Relaxed structures from a DFT study of a free-standing (101) film of 6 cation layers cut from rutile (P42/mnm) TiO2; in-plane lattice relaxed, with areas as cut, bare

They can include metastable forms, forms that only their symmetry keeps from distorting, and reference structures, such as a clean host or a free molecule. Many lattices were held, and may come from another functional. Learned potentials proposed many of the starting structures, and made any amorphous part.

A film (24 O and 12 Ti atoms), relaxed in r2SCAN+rVV10 with the lattice free:
36
Lattice="4.5759 -0.0002 0 -0.0003 5.4503 0 0 0 27.9" pbc="T T F"
O 3.61 1.028 7.024
O 3.267 3.753 7.02
Ti 4.35 2.469 7.824
Ti 2.525 5.193 7.825
O 1.39 1.403 8.471
O 0.911 4.128 8.473
O 3.666 2.607 9.503
O 3.207 5.331 9.504
Ti 2.159 1.481 10.173
Ti 0.14 4.205 10.175
O 0.899 0.274 10.983
O 1.398 2.998 10.985
O 3.179 1.47 11.941
O 3.696 4.194 11.943
Ti 4.488 0.275 12.738
Ti 2.386 2.999 12.74
O 0.904 1.853 13.459
O 1.396 4.579 13.458
O 3.681 0.357 14.441
O 3.189 3.081 14.442
Ti 0.097 1.934 15.162
Ti 2.199 4.661 15.16
O 1.406 0.74 15.959
O 0.889 3.466 15.957
O 3.686 1.936 16.917
O 3.187 4.662 16.915
Ti 2.427 0.729 17.727
Ti 4.445 3.455 17.725
O 1.378 2.329 18.396
O 0.919 5.053 18.397
O 3.196 0.807 19.429
O 3.674 3.532 19.427
Ti 2.06 2.467 20.075
Ti 0.235 5.19 20.076
O 0.975 1.182 20.876
O 1.319 3.906 20.88
